Relaxed structures: Fm-3m YH2(110) on P42/mnm TiO2(110)

3 cells of YH2(110) on 3 of TiO2(110), with [1-1-2] along [1-10]; the film is strained by +2.0% and −1.3% in the plane and −0.1% along its normal. The learned potential PET-MAD placed the film on the substrate, for up to three pairs of terminations. DFT then relaxed up to 6 Å on each side of the interface, with the rest of the substrate held and the rest of the film rigid, and the same atoms of each slab alone.

The interface (42 H, 72 O, 36 Ti and 21 Y atoms), relaxed in r2SCAN+rVV10:
171
Lattice="0 6.4877 0 -8.8722 0 0 0 0 44.8" pbc="T T F"
O -8.862 6.484 6.673
O -5.905 6.484 6.673
O -2.947 6.484 6.673
Ti -7.375 0.003 7.734
Ti -4.418 0.003 7.734
Ti -1.461 0.003 7.734
O -7.389 2.026 7.8
O -4.431 2.026 7.8
O -1.474 2.026 7.8
O -7.388 4.46 7.806
O -4.43 4.46 7.806
O -1.473 4.46 7.806
Ti -8.869 3.245 8.128
Ti -5.911 3.245 8.128
Ti -2.954 3.245 8.128
O -5.915 0.003 9.211
O -2.957 0.003 9.211
O 0 0.003 9.211
O -5.915 3.242 9.925
O -2.957 3.242 9.925
O 0 3.242 9.925
Ti -8.861 6.487 11.063
Ti -5.903 6.487 11.063
Ti -2.946 6.487 11.063
O -7.394 1.298 11.172
O -4.436 1.298 11.172
O -1.479 1.298 11.172
O -7.394 5.187 11.172
O -4.437 5.187 11.172
O -1.48 5.187 11.172
Ti -7.394 3.243 11.284
Ti -4.437 3.243 11.284
Ti -1.479 3.243 11.284
O -5.915 3.244 12.459
O -2.957 3.244 12.459
O 0 3.244 12.459
O -5.915 0 13.164
O -2.957 0 13.164
O 0 0 13.164
Ti -7.394 0 14.433
Ti -4.436 0 14.433
Ti -1.479 0 14.433
O -7.394 1.974 14.433
O -4.436 1.974 14.433
O -1.479 1.974 14.433
Ti -5.915 3.244 14.433
Ti -2.957 3.244 14.433
Ti 0 3.244 14.433
O -7.394 4.514 14.433
O -4.436 4.514 14.433
O -1.479 4.514 14.433
O -5.915 0 15.703
O -2.957 0 15.703
O 0 0 15.703
O -5.915 3.244 16.407
O -2.957 3.244 16.407
O 0 3.244 16.407
Ti -5.915 0 17.677
Ti -2.957 0 17.677
Ti 0 0 17.677
O -7.394 1.27 17.677
O -4.436 1.27 17.677
O -1.479 1.27 17.677
Ti -7.394 3.244 17.677
Ti -4.436 3.244 17.677
Ti -1.479 3.244 17.677
O -7.394 5.218 17.677
O -4.436 5.218 17.677
O -1.479 5.218 17.677
O -5.915 3.244 18.947
O -2.957 3.244 18.947
O 0 3.244 18.947
O -5.915 0 19.651
O -2.957 0 19.651
O 0 0 19.651
Ti -4.444 0.005 20.848
Ti -1.471 6.483 20.847
O -7.379 1.959 20.929
O -1.477 1.959 20.945
Ti -8.857 3.228 20.925
Ti -2.958 3.245 20.866
Ti -5.93 3.258 20.925
O -7.408 4.529 20.929
O -4.438 4.53 20.945
Ti -7.393 6.486 20.861
O -4.452 1.961 20.97
O -1.463 4.527 20.97
O -2.957 0 22.227
O -8.841 0.047 22.262
O -5.946 6.441 22.262
O -2.958 3.246 22.866
O -8.789 3.199 22.978
O -5.997 3.292 22.979
Ti -2.956 0.002 24.013
Ti -0.05 0.057 24.065
Ti -4.46 3.12 24.062
Ti -1.454 3.37 24.059
Ti -5.864 6.433 24.064
O -4.451 1.238 24.264
O -1.464 5.252 24.265
O -1.509 1.255 24.546
Ti -7.393 3.246 24.489
O -4.405 5.237 24.547
O -7.372 1.192 24.711
O -7.413 5.299 24.711
O -2.957 3.245 25.381
O -5.79 3.202 25.508
O -0.123 3.289 25.506
Y -7.39 0.007 26.916
H -5.168 0.014 26.939
Y -1.537 2.215 26.873
Y -4.376 4.282 26.872
H -0.74 6.484 26.936
H -8.228 1.901 27.44
H -3.648 2.246 27.398
H -2.262 4.256 27.392
H -6.559 4.597 27.434
H -6.64 1.051 28.824
H -2.166 1.081 28.829
H -5.16 3.227 28.844
H -0.751 3.274 28.844
H -3.744 5.418 28.828
H -8.142 5.451 28.824
Y -4.435 1.055 28.901
Y -7.391 3.251 28.893
Y -1.476 5.443 28.9
Y -7.391 0.006 30.723
H -0.734 0.05 30.702
H -8.127 2.139 30.684
H -3.7 2.194 30.676
Y -1.473 2.17 30.712
Y -4.438 4.331 30.712
H -2.211 4.306 30.676
H -6.656 4.361 30.684
H -5.176 6.45 30.703
H -6.664 1.096 32.523
Y -4.434 1.087 32.523
H -2.203 1.081 32.524
H -5.161 3.243 32.524
Y -7.392 3.25 32.523
H -0.749 3.259 32.523
H -8.118 5.406 32.524
H -3.706 5.421 32.523
Y -1.477 5.413 32.523
Y -7.39 0.006 34.339
Y -1.476 2.168 34.339
Y -4.433 4.331 34.339
H -5.148 0.014 34.352
H -0.76 0.004 34.352
H -8.105 2.177 34.352
H -3.717 2.167 34.352
H -6.674 4.329 34.352
H -2.19 4.339 34.352
H -6.652 1.118 36.176
Y -4.429 1.087 36.233
H -2.208 1.059 36.177
Y -7.386 3.249 36.233
H -5.166 3.222 36.177
H -0.737 3.281 36.176
H -8.123 5.384 36.177
H -3.694 5.443 36.176
Y -1.472 5.412 36.233
Y -7.383 0.004 37.823
Y -1.468 2.167 37.823
Y -4.426 4.33 37.823
H -0.711 0.08 38.141
H -8.14 2.093 38.138
H -3.668 2.242 38.141
H -2.225 4.256 38.138
H -6.626 4.405 38.141
H -5.183 6.418 38.138

The strained slab of Fm-3m YH2(110) alone (42 H and 21 Y atoms), relaxed in r2SCAN+rVV10:
63
Lattice="0 6.4877 0 -8.8722 0 0 0 0 25.6" pbc="T T F"
H -0.734 0.066 7.224
H -8.133 2.109 7.224
H -3.691 2.229 7.224
H -2.218 4.271 7.224
H -6.649 4.391 7.224
H -5.176 6.434 7.224
Y -7.391 0.006 7.497
Y -1.476 2.169 7.497
Y -4.434 4.332 7.497
H -6.649 1.127 9.141
Y -4.435 1.088 9.113
H -2.22 1.05 9.141
H -5.178 3.213 9.141
Y -7.392 3.251 9.113
H -0.734 3.29 9.141
H -8.135 5.375 9.141
Y -1.477 5.413 9.113
H -3.692 5.452 9.141
Y -7.394 0.007 10.978
H -5.151 0.01 10.977
H -0.763 0.005 10.977
H -8.109 2.173 10.977
H -3.721 2.167 10.977
Y -1.479 2.17 10.978
H -6.678 4.33 10.977
Y -4.436 4.333 10.978
H -2.194 4.335 10.977
H -6.667 1.097 12.801
Y -4.437 1.089 12.801
H -2.206 1.082 12.803
H -5.163 3.244 12.803
Y -7.395 3.251 12.801
H -0.752 3.26 12.801
H -8.121 5.407 12.803
H -3.709 5.422 12.801
Y -1.48 5.414 12.801
Y -7.393 0.007 14.617
H -5.151 0.015 14.631
H -0.762 0.005 14.63
H -8.108 2.178 14.631
H -3.72 2.168 14.63
Y -1.479 2.169 14.617
H -6.677 4.33 14.63
Y -4.436 4.332 14.617
H -2.193 4.34 14.631
H -6.654 1.119 16.454
Y -4.432 1.088 16.512
H -2.211 1.06 16.455
H -5.168 3.223 16.455
Y -7.389 3.25 16.512
H -0.74 3.282 16.454
H -8.126 5.385 16.455
H -3.697 5.444 16.454
Y -1.475 5.413 16.512
Y -7.386 0.006 18.101
Y -1.471 2.168 18.101
Y -4.428 4.331 18.101
H -0.714 0.081 18.419
H -8.143 2.094 18.416
H -3.671 2.244 18.419
H -2.228 4.257 18.416
H -6.629 4.406 18.419
H -5.186 6.419 18.416
